Relaxed point defects in Ge2Mg2AlP5 (P21)

Each is one defect in a periodic cell, named by the atoms that it adds and removes. Nearby atoms may have rearranged, and its site needn't be the most stable one. Unless it was free, the lattice is the bulk crystal's, which may come from another functional.

Ge in place of one Al atom (Al15Ge33Mg32P80, charge +1), relaxed in r2SCAN:
160
Lattice="0.8936 12.9034 -7.9639 0.8936 -12.9034 -7.9639 -16.9477 0 -0.0624" pbc="T T T"
Mg -1.066 -0.02 -15.265
P 1.273 -0.911 -15.084
Mg -11.334 -0.024 -14.566
P -8.954 -0.879 -14.19
Mg -4.66 0 -13.728
P -4.618 2.535 -13.742
Ge -2.41 -3.238 -13.346
P -2.35 -0.899 -13.276
Ge -2.401 3.222 -13.35
P -14.793 -3.959 -13.038
P -14.79 2.5 -13.038
Mg -14.944 -0.018 -12.915
Ge -12.598 -3.235 -12.704
Ge -12.598 3.232 -12.71
P -12.617 -0.899 -12.604
P -8.162 -4.089 -12.177
P -8.165 2.365 -12.171
Ge -8.266 -0.007 -12.093
Al -5.988 -3.263 -11.866
Al -5.948 3.198 -11.866
P -6.101 -0.837 -11.781
P -6.115 5.576 -11.76
P -1.656 -4.124 -11.359
P -1.657 2.334 -11.357
Ge -1.67 0.004 -11.256
Ge -1.669 -6.458 -11.244
Ge -1.673 6.451 -11.245
Mg 0.667 -3.253 -11.048
Mg 0.668 3.208 -11.049
P 0.527 -7.184 -10.916
P 0.526 -0.731 -10.924
P 0.524 5.725 -10.918
P -11.93 -4.126 -10.674
P -11.921 2.333 -10.682
Ge -11.854 -6.465 -10.598
Ge -11.861 0.004 -10.632
Ge -11.855 6.442 -10.602
Mg -9.592 -3.285 -10.26
P -9.64 -7.15 -10.211
P -9.618 -0.706 -10.247
Mg -9.606 3.219 -10.231
P -9.638 5.76 -10.218
Ge -5.225 -6.463 -9.785
Ge -5.231 0.011 -9.765
Ge -5.228 6.434 -9.785
P -5.325 -4.112 -9.741
P -5.327 2.346 -9.731
P -5.331 8.782 -9.745
P -3.029 -7.168 -9.486
P -3.043 -0.727 -9.512
P -3.031 5.732 -9.488
Mg -2.97 -9.706 -9.4
Mg -2.965 -3.265 -9.397
Mg -2.958 3.199 -9.39
Mg -2.972 9.644 -9.4
Ge -15.443 -6.467 -8.987
Ge -15.431 -0.013 -8.999
Ge -15.443 6.436 -8.988
P -15.54 -10.586 -8.873
P -15.543 -4.135 -8.874
P -15.536 2.316 -8.879
P -15.541 8.767 -8.872
P -13.209 -7.169 -8.832
P -13.184 -0.719 -8.844
P -13.208 5.736 -8.833
Mg -13.205 -9.694 -8.706
Mg -13.207 -3.25 -8.69
Mg -13.204 3.211 -8.69
Mg -13.205 9.657 -8.705
Al -8.666 -6.474 -8.122
Al -8.638 0.005 -8.117
Al -8.667 6.441 -8.123
P -8.698 -10.523 -8.008
P -6.449 -7.294 -7.979
P -8.709 -4.079 -8.003
P -6.445 -0.855 -7.981
P -8.706 2.382 -8.003
P -6.451 5.613 -7.978
P -8.711 8.839 -7.999
P -6.445 12.048 -7.987
Al -6.483 -9.679 -7.865
Al -6.491 -3.251 -7.856
Al -6.489 9.658 -7.862
Al -6.494 3.227 -7.848
Mg -1.956 -6.466 -7.294
Mg -1.96 -0.023 -7.304
Mg -1.956 6.431 -7.294
P -1.951 -10.397 -7.157
P -1.948 -3.939 -7.154
P -1.948 2.503 -7.153
P -1.955 8.96 -7.154
P 0.381 -7.359 -7.115
P 0.388 -0.905 -7.128
P 0.381 5.539 -7.117
Ge 0.282 -9.69 -7.005
Ge 0.286 -3.239 -7.003
Ge 0.287 3.206 -7.004
Ge 0.28 9.66 -7.004
Mg -12.188 -6.487 -6.592
Mg -12.192 -0.026 -6.591
Mg -12.19 6.424 -6.592
P -12.139 -10.402 -6.505
P -12.13 -3.949 -6.501
P -12.132 2.507 -6.501
P -12.131 8.972 -6.504
P -9.834 -0.891 -6.263
Ge -9.945 -9.709 -6.224
P -9.83 -7.362 -6.233
Ge -9.935 -3.242 -6.206
Ge -9.939 3.216 -6.201
P -9.833 5.565 -6.244
Ge -9.933 9.642 -6.184
P -5.52 -3.926 -5.768
P -5.521 2.528 -5.77
P -5.522 8.992 -5.766
Mg -5.574 -6.476 -5.719
Mg -5.566 -0.019 -5.716
Mg -5.568 6.435 -5.721
Ge -3.306 -3.238 -5.386
Ge -3.307 3.218 -5.389
P -3.236 -7.347 -5.311
P -3.231 -0.901 -5.315
P -3.233 5.554 -5.31
P -15.683 -3.953 -5.072
P -15.681 2.497 -5.072
Mg -15.83 -6.472 -4.942
Mg -15.826 -0.023 -4.948
Mg -15.831 6.423 -4.943
Ge -13.485 -3.231 -4.741
Ge -13.487 3.229 -4.743
P -13.503 -7.343 -4.63
P -13.498 -0.896 -4.631
P -13.502 5.563 -4.629
P -9.056 -4.082 -4.229
P -9.053 2.371 -4.23
Al -9.177 -6.464 -4.117
Al -9.176 -0.012 -4.123
Al -9.176 6.42 -4.115
Al -6.876 -3.242 -3.904
Al -6.874 3.213 -3.903
P -7.001 -0.858 -3.8
P -6.994 5.598 -3.798
P -2.55 -4.12 -3.395
P -2.552 2.336 -3.397
Ge -2.564 0.003 -3.288
Mg -0.225 -3.25 -3.083
Mg -0.225 3.201 -3.085
P -0.367 -0.73 -2.96
P -12.812 -4.127 -2.714
P -12.813 2.328 -2.716
Ge -12.746 -0.006 -2.642
Mg -10.48 -3.251 -2.301
Mg -10.479 3.205 -2.308
P -10.534 -0.7 -2.24
Ge -6.116 -0.011 -1.829
P -6.222 2.336 -1.778
P -3.922 -0.722 -1.531
Ge -16.341 -0.014 -1.029
P -14.104 -0.72 -0.881
Al -9.533 0.003 -0.168

Mg in place of one Al atom (Al15Ge32Mg33P80, charge -1), relaxed in r2SCAN:
160
Lattice="0.8936 12.9034 -7.9639 0.8936 -12.9034 -7.9639 -16.9477 0 -0.0624" pbc="T T T"
Mg -1.074 -0.019 -15.268
P 1.257 -0.915 -15.101
Mg -11.286 -0.037 -14.556
P -8.932 -0.897 -14.231
Mg -4.687 -0.027 -13.668
P -4.625 2.525 -13.725
Ge -2.412 -3.234 -13.346
P -2.338 -0.897 -13.284
Ge -2.412 3.213 -13.348
P -14.792 -3.971 -13.04
P -14.793 2.503 -13.041
Mg -14.96 -0.015 -12.935
Ge -12.595 -3.229 -12.716
Ge -12.588 3.221 -12.709
P -12.663 -0.9 -12.642
P -8.155 -4.079 -12.182
P -8.16 2.361 -12.193
Al -8.307 -0.032 -12.103
Al -5.982 -3.23 -11.855
Al -5.982 3.192 -11.844
P -6.111 -0.853 -11.747
P -6.101 5.578 -11.749
P -1.652 -4.119 -11.353
P -1.646 2.331 -11.361
Ge -1.649 -0.004 -11.259
Ge -1.668 -6.454 -11.239
Ge -1.671 6.447 -11.241
Mg 0.677 -3.251 -11.047
Mg 0.674 3.203 -11.044
P 0.532 -7.18 -10.914
P 0.546 -0.729 -10.931
P 0.53 5.724 -10.917
P -11.924 -4.126 -10.682
Ge -11.856 -0.031 -10.667
P -11.928 2.315 -10.693
Ge -11.847 -6.461 -10.605
Ge -11.843 6.448 -10.606
Mg -9.584 -3.237 -10.258
P -9.686 -0.724 -10.327
Mg -9.586 3.195 -10.254
P -9.635 -7.146 -10.205
P -9.642 5.747 -10.215
Ge -5.227 -6.474 -9.787
Ge -5.202 -0.032 -9.765
Ge -5.224 6.448 -9.781
P -5.324 -4.137 -9.743
P -5.328 2.323 -9.722
P -5.315 8.794 -9.736
P -3.026 -7.18 -9.487
P -2.992 -0.715 -9.515
P -3.026 5.728 -9.487
Mg -2.971 -9.716 -9.401
Mg -2.98 -3.248 -9.396
Mg -2.98 3.184 -9.401
Mg -2.964 9.65 -9.396
Ge -15.433 -6.464 -8.985
Ge -15.416 -0.023 -8.999
Ge -15.432 6.434 -8.988
P -15.541 -10.587 -8.871
P -15.529 -4.13 -8.868
P -13.184 -0.714 -8.852
P -15.532 2.312 -8.873
P -15.535 8.768 -8.87
P -13.204 -7.178 -8.837
P -13.201 5.728 -8.839
Mg -13.197 -9.704 -8.698
Mg -13.182 -3.238 -8.686
Mg -13.185 3.192 -8.697
Mg -13.196 9.664 -8.692
Al -8.664 -6.445 -8.115
Mg -8.646 -0.034 -8.135
Al -8.665 6.425 -8.116
P -8.704 -10.529 -8.012
P -6.452 -7.306 -7.979
P -8.701 -4.061 -7.985
P -6.306 -0.904 -7.954
P -8.711 2.474 -8.001
P -6.431 5.628 -7.971
P -8.7 8.819 -8.005
P -6.448 12.055 -7.969
Al -6.49 -9.696 -7.855
Al -6.462 -3.245 -7.851
Al -6.511 3.238 -7.858
Al -6.489 9.663 -7.856
Mg -1.964 -6.468 -7.294
Mg -1.966 -0.027 -7.302
Mg -1.959 6.427 -7.293
P -1.952 -10.397 -7.157
P -1.957 -3.941 -7.153
P -1.954 2.505 -7.154
P -1.953 8.953 -7.152
P 0.378 -7.354 -7.118
P 0.382 -0.906 -7.132
P 0.382 5.539 -7.12
Ge 0.279 -9.689 -7.003
Ge 0.279 -3.239 -7.001
Ge 0.282 3.204 -7.005
Ge 0.28 9.656 -7
Mg -12.186 -6.496 -6.59
Mg -12.156 -0.045 -6.585
Mg -12.194 6.425 -6.589
P -12.124 -10.397 -6.506
P -12.13 -3.971 -6.494
P -12.112 2.507 -6.503
P -12.125 8.959 -6.504
Ge -9.921 -9.694 -6.203
P -9.828 -7.346 -6.239
Ge -9.938 -3.243 -6.159
Ge -9.915 3.252 -6.21
P -9.845 5.598 -6.219
Ge -9.922 9.662 -6.204
P -9.862 -0.941 -6.148
P -5.524 2.533 -5.768
P -5.519 8.983 -5.76
Mg -5.58 -6.49 -5.714
P -5.519 -3.95 -5.748
Mg -5.563 -0.021 -5.723
Mg -5.572 6.435 -5.711
Ge -3.315 -3.24 -5.376
Ge -3.316 3.213 -5.385
P -3.234 -7.353 -5.308
P -3.225 -0.902 -5.299
P -3.231 5.554 -5.303
P -15.687 -3.955 -5.072
P -15.682 2.499 -5.072
Mg -15.835 -0.022 -4.953
Mg -15.822 -6.475 -4.943
Mg -15.823 6.416 -4.944
Ge -13.485 -3.228 -4.751
Ge -13.474 3.215 -4.756
P -13.501 -7.349 -4.628
P -13.52 -0.892 -4.632
P -13.501 5.549 -4.627
P -9.045 -4.111 -4.202
P -9.061 2.364 -4.23
Al -9.171 -6.481 -4.109
Al -9.195 -0.034 -4.103
Al -9.175 6.451 -4.108
Al -6.878 -3.238 -3.893
Al -6.886 3.199 -3.899
P -6.998 -0.853 -3.791
P -7 5.585 -3.794
P -2.539 -4.122 -3.388
P -2.545 2.329 -3.396
Ge -2.559 -0.006 -3.279
Mg -0.219 -3.247 -3.081
Mg -0.223 3.201 -3.083
P -0.361 -0.727 -2.956
P -12.818 -4.117 -2.715
P -12.813 2.326 -2.719
Ge -12.739 -0.012 -2.645
Mg -10.472 -3.249 -2.295
Mg -10.47 3.205 -2.307
P -10.534 -0.7 -2.229
Ge -6.123 -0.021 -1.815
P -6.218 2.329 -1.771
P -3.921 -0.719 -1.525
Ge -16.328 -0.018 -1.028
P -14.096 -0.713 -0.872
Al -9.56 -0.016 -0.161

Al in place of one Ge atom (Al17Ge31Mg32P80, charge -1), relaxed in r2SCAN:
160
Lattice="0.8936 12.9034 -7.9639 0.8936 -12.9034 -7.9639 -16.9477 0 -0.0624" pbc="T T T"
Mg -1.064 -0.029 -15.255
P 1.283 -0.91 -15.085
Mg -11.304 -0.033 -14.561
P -8.967 -0.893 -14.229
Mg -4.69 -0.039 -13.654
P -4.63 2.523 -13.72
Ge -2.415 -3.238 -13.346
P -2.329 -0.904 -13.27
Ge -2.414 3.199 -13.342
P -14.787 -3.962 -13.033
P -14.786 2.496 -13.034
Mg -14.911 -0.025 -12.913
Ge -12.586 -3.235 -12.705
Ge -12.585 3.22 -12.708
P -12.594 -0.902 -12.591
P -8.158 -4.093 -12.202
P -8.146 2.356 -12.199
Al -8.248 -0.042 -12.108
Al -5.985 -3.224 -11.874
P -6.104 -0.881 -11.769
Al -5.975 3.221 -11.832
P -6.107 5.606 -11.766
P -1.658 -4.127 -11.354
P -1.646 2.316 -11.357
Ge -1.675 -6.459 -11.243
Ge -1.655 -0.03 -11.222
Ge -1.677 6.444 -11.242
Mg 0.666 -3.249 -11.045
Mg 0.665 3.194 -11.042
P 0.527 -7.186 -10.918
P 0.562 -0.729 -10.936
P 0.526 5.719 -10.916
P -11.908 -4.127 -10.675
P -11.909 2.323 -10.682
Ge -11.84 -6.465 -10.601
Ge -11.821 -0.018 -10.602
Ge -11.84 6.435 -10.599
Mg -9.561 -3.243 -10.266
Mg -9.56 3.184 -10.266
P -9.63 -7.16 -10.219
P -9.614 -0.697 -10.219
P -9.628 5.746 -10.219
Ge -5.233 -6.457 -9.782
Al -5.219 -0.017 -9.782
Ge -5.227 6.437 -9.784
P -5.33 -4.119 -9.74
P -5.341 2.346 -9.739
P -5.325 8.786 -9.74
P -3.034 -7.181 -9.489
P -2.996 -0.717 -9.49
P -3.025 5.726 -9.484
Mg -2.971 -9.718 -9.399
Mg -2.972 -3.223 -9.398
Mg -3.003 3.174 -9.412
Mg -2.968 9.64 -9.397
Ge -15.438 -6.47 -8.989
Ge -15.426 -0.027 -8.998
Ge -15.435 6.431 -8.99
P -15.536 -10.593 -8.874
P -15.534 -4.137 -8.871
P -15.531 2.309 -8.869
P -15.537 8.765 -8.872
P -13.204 -7.173 -8.836
P -13.192 -0.721 -8.841
P -13.202 5.725 -8.834
Mg -13.197 -9.701 -8.694
Mg -13.193 -3.247 -8.695
Mg -13.192 3.196 -8.699
Mg -13.198 9.653 -8.693
Al -8.663 -6.471 -8.124
Al -8.632 -0.044 -8.106
Al -8.666 6.44 -8.124
P -8.702 -10.535 -8.01
P -6.45 -7.312 -7.979
P -8.707 -4.086 -8.004
P -6.448 -0.875 -7.967
P -8.693 2.361 -8.005
P -6.455 5.618 -7.975
P -8.707 8.829 -8.011
P -6.441 12.049 -7.967
Al -6.483 -9.703 -7.851
Al -6.477 3.226 -7.887
Al -6.485 9.658 -7.854
Al -6.495 -3.224 -7.849
Mg -1.961 -6.48 -7.296
Mg -1.937 -0.046 -7.325
Mg -1.958 6.427 -7.294
P -1.949 -10.403 -7.155
P -1.952 -3.957 -7.156
P -1.953 2.494 -7.162
P -1.948 8.954 -7.153
P 0.383 -7.365 -7.117
P 0.412 -0.917 -7.112
P 0.385 5.537 -7.119
Ge 0.284 -9.7 -7.002
Ge 0.279 -3.247 -7.001
Ge 0.275 3.201 -7.005
Ge 0.284 9.658 -6.999
Mg -12.183 -6.491 -6.59
Mg -12.2 -0.034 -6.591
Mg -12.184 6.412 -6.59
P -12.127 -10.4 -6.504
P -12.131 -3.955 -6.5
P -12.126 2.503 -6.501
P -12.132 8.948 -6.504
Ge -9.921 -9.703 -6.2
P -9.832 -7.354 -6.249
Ge -9.933 -3.237 -6.209
P -9.861 -0.891 -6.243
Ge -9.92 3.201 -6.216
P -9.833 5.551 -6.246
Ge -9.933 9.665 -6.21
P -5.514 -3.944 -5.766
Mg -5.588 -0.037 -5.75
P -5.522 2.525 -5.779
P -5.515 8.962 -5.77
Mg -5.568 -6.485 -5.723
Mg -5.569 6.422 -5.721
Ge -3.308 -3.241 -5.388
Ge -3.309 3.201 -5.392
P -3.229 -7.363 -5.308
P -3.233 -0.901 -5.325
P -3.23 5.542 -5.308
P -15.682 -3.964 -5.071
P -15.682 2.497 -5.072
Mg -15.826 -6.483 -4.94
Mg -15.822 -0.024 -4.941
Mg -15.826 6.421 -4.944
Ge -13.483 -3.235 -4.742
Ge -13.481 3.219 -4.744
P -13.499 -7.349 -4.626
P -13.504 -0.9 -4.625
P -13.5 5.554 -4.626
P -9.055 -4.08 -4.231
P -9.049 2.364 -4.231
Al -9.173 -6.464 -4.129
Al -9.169 -0.023 -4.131
Al -9.171 6.433 -4.128
Al -6.869 -3.248 -3.904
Al -6.867 3.202 -3.905
P -6.99 -0.864 -3.799
P -6.995 5.586 -3.795
P -2.546 -4.124 -3.395
P -2.549 2.322 -3.397
Ge -2.573 -0.012 -3.292
Mg -0.224 -3.255 -3.084
Mg -0.228 3.197 -3.084
P -0.37 -0.734 -2.961
P -12.81 -4.129 -2.711
P -12.812 2.325 -2.713
Ge -12.733 -0.014 -2.641
Mg -10.472 -3.247 -2.303
P -10.522 -0.698 -2.257
Mg -10.468 3.194 -2.302
Ge -6.128 -0.026 -1.816
P -6.219 2.323 -1.776
P -3.922 -0.724 -1.525
Ge -16.331 -0.023 -1.035
P -14.097 -0.723 -0.877
Al -9.553 -0.025 -0.159
